Relaxed surfaces of LaN2Ca2Na5 (R-3m)

Miller indices refer to the conventional cell with roughly a = 3.7 Å, c = 75.0 Å. A slab's termination, or an adsorbate's site, needn't be the most stable one. Unless it was free, the lattice is the bulk crystal's, which may come from another functional.

A (0001) slab (2 Ca, 1 La, 2 N and 5 Na atoms), relaxed in r2SCAN+rVV10 with the first 5 atoms held:
10
Lattice="3.6783 0 0 -1.8392 3.1855 0 0 0 37.0974" pbc="T T F"
N 0 0 12.132
Ca 0 2.124 13.361
Na 1.839 1.062 16.803
Na 0 0 19.934
Na 0 2.124 23.04
Ca 0 0 7.851
N 0 2.124 9.015
La 1.839 1.062 10.612
Na 1.839 1.062 26.07
Na 0 0 29.062

A (0001) slab (2 Ca, 1 La, 2 N and 5 Na atoms), relaxed in r2SCAN+rVV10 with the first 6 atoms held:
10
Lattice="3.6783 0 0 -1.8392 3.1855 0 0 0 37.409" pbc="T T F"
Na 1.839 1.062 14.032
Na 0 0 17.163
Ca 0 2.124 20.606
N 1.839 1.062 21.834
La 0 0 23.376
N 0 2.124 24.918
Na 0 0 7.987
Na 0 2.124 11.008
Ca 1.839 1.062 26.142
Na 0 0 29.49
